Relaxed structures: Imm2 Cu2SnTe3(010) on Pnma Ru2Si(010)

3 cells of Cu2SnTe3(010) on 2 of Ru2Si(010), with [10-1] along [001]; the film is strained by +0.2% and −1.6% in the plane and +0.6% along its normal. The learned potential PET-MAD placed the film on the substrate, for up to three pairs of terminations. DFT then relaxed up to 6 Å on each side of the interface, with the rest of the substrate held and the rest of the film rigid, and the same atoms of each slab alone.

The interface (12 Cu, 48 Ru, 24 Si, 6 Sn and 18 Te atoms), relaxed in r2SCAN+rVV10:
108
Lattice="0 7.3835 0 -10.5207 0 0 0 0 38.4" pbc="T T F"
Si -9.49 0.624 7.596
Ru -6.964 0.62 7.58
Si -4.23 0.624 7.596
Ru -1.704 0.62 7.58
Ru -9.592 3.071 7.58
Si -6.861 3.068 7.597
Ru -4.332 3.071 7.58
Si -1.601 3.068 7.597
Ru -7.814 5.284 7.683
Ru -2.554 5.284 7.683
Ru -10.443 5.795 7.682
Ru -5.182 5.795 7.682
Ru -5.338 1.59 9.634
Ru -0.078 1.59 9.634
Ru -7.966 2.105 9.634
Ru -2.706 2.105 9.634
Ru -6.116 4.209 9.557
Ru -0.855 4.209 9.557
Si -8.957 4.337 9.553
Si -3.696 4.337 9.553
Si -6.328 6.739 9.553
Si -1.067 6.739 9.553
Ru -8.748 6.87 9.56
Ru -3.488 6.87 9.56
Ru -7.026 0.469 11.589
Ru -1.766 0.469 11.589
Si -9.445 0.735 11.579
Si -4.185 0.735 11.579
Si -6.815 2.959 11.579
Si -1.555 2.959 11.579
Ru -9.657 3.223 11.589
Ru -4.396 3.223 11.589
Ru -7.793 5.239 11.565
Ru -2.533 5.239 11.565
Ru -10.423 5.837 11.565
Ru -5.163 5.837 11.565
Ru -7.949 2.128 13.547
Ru -5.336 1.568 13.561
Ru -0.063 1.565 13.564
Ru -2.685 2.138 13.613
Ru -6.096 4.173 13.572
Ru -0.875 4.159 13.609
Si -8.961 4.4 13.573
Si -3.635 4.413 13.589
Si -6.327 6.68 13.595
Si -1.033 6.665 13.574
Ru -8.757 6.913 13.563
Ru -3.471 6.87 13.566
Si -4.104 0.747 15.477
Ru -7.806 5.252 15.462
Ru -10.432 5.754 15.507
Ru -5.193 5.857 15.546
Ru -1.704 0.522 15.589
Si -9.523 0.617 15.627
Ru -7.1 0.552 15.626
Si -6.83 2.986 15.616
Ru -9.557 3.099 15.625
Ru -4.417 3.226 15.566
Ru -2.535 5.31 15.633
Si -1.465 3.055 15.697
Ru -5.294 1.647 17.459
Si -3.865 4.545 17.47
Ru -8.73 6.652 17.521
Ru -0.104 1.482 17.6
Ru -2.676 2.374 17.625
Si -8.778 4.228 17.607
Ru -6.306 4.347 17.586
Si -1.17 6.644 17.564
Si -6.253 6.805 17.573
Ru -3.605 7.035 17.556
Ru -0.581 4.355 17.655
Ru -7.93 2.006 17.813
Cu -2.008 0.618 19.42
Cu -4.786 5.669 19.411
Te -9.25 0.632 19.628
Te -6.18 2.701 19.618
Cu -9.84 3.194 19.602
Te -2.135 3.869 19.715
Sn -4.222 0.631 21.325
Sn -7.905 5.817 21.676
Te -1.408 7.38 21.948
Te -5.058 5.311 21.983
Sn -0.809 2.765 22.076
Te -8.526 3.009 22.147
Te -5.05 1.668 24.042
Cu -7.567 1.649 24.226
Cu -4.258 4.059 24.168
Te -1.731 4.211 24.287
Cu -0.61 6.481 24.281
Te -8.621 6.724 24.265
Te -1.672 0.559 26.065
Te -8.685 3.021 26.065
Te -5.179 5.482 26.065
Cu -4.212 0.446 26.183
Cu -0.705 2.907 26.183
Cu -7.718 5.368 26.183
Te -5.004 1.532 28.371
Sn -7.833 1.826 28.435
Te -1.497 3.993 28.371
Sn -4.327 4.287 28.435
Te -8.511 6.454 28.371
Sn -0.82 6.748 28.435
Cu -3.959 0.059 30.123
Cu -0.452 2.52 30.123
Cu -7.466 4.981 30.123
Te -1.578 0.398 30.857
Te -8.592 2.859 30.857
Te -5.085 5.32 30.857

The strained slab of Imm2 Cu2SnTe3(010) alone (12 Cu, 6 Sn and 18 Te atoms), relaxed in r2SCAN+rVV10:
36
Lattice="0 7.3835 0 -10.5207 0 0 0 0 25.6" pbc="T T F"
Te -5.071 1.628 7.121
Te -1.564 4.089 7.121
Te -8.578 6.55 7.121
Cu -7.439 1.273 7.871
Cu -3.933 3.734 7.871
Cu -0.426 6.195 7.871
Sn -4.305 0.568 9.528
Sn -0.798 3.029 9.528
Sn -7.812 5.491 9.528
Te -1.477 0.273 9.612
Te -8.491 2.734 9.612
Te -4.984 5.195 9.612
Cu -7.7 1.642 11.789
Cu -4.193 4.103 11.79
Cu -0.686 6.564 11.79
Te -5.162 1.758 11.891
Te -1.655 4.219 11.891
Te -8.669 6.68 11.891
Te -1.664 0.529 13.721
Te -8.677 2.99 13.721
Te -5.17 5.451 13.721
Cu -4.203 0.416 13.839
Cu -0.697 2.877 13.839
Cu -7.71 5.338 13.839
Te -4.996 1.502 16.027
Te -1.489 3.963 16.027
Te -8.503 6.424 16.027
Sn -7.825 1.796 16.091
Sn -4.318 4.257 16.091
Sn -0.811 6.718 16.091
Cu -3.951 0.029 17.779
Cu -0.444 2.49 17.779
Cu -7.458 4.951 17.779
Te -1.57 0.367 18.513
Te -8.584 2.829 18.513
Te -5.077 5.29 18.513
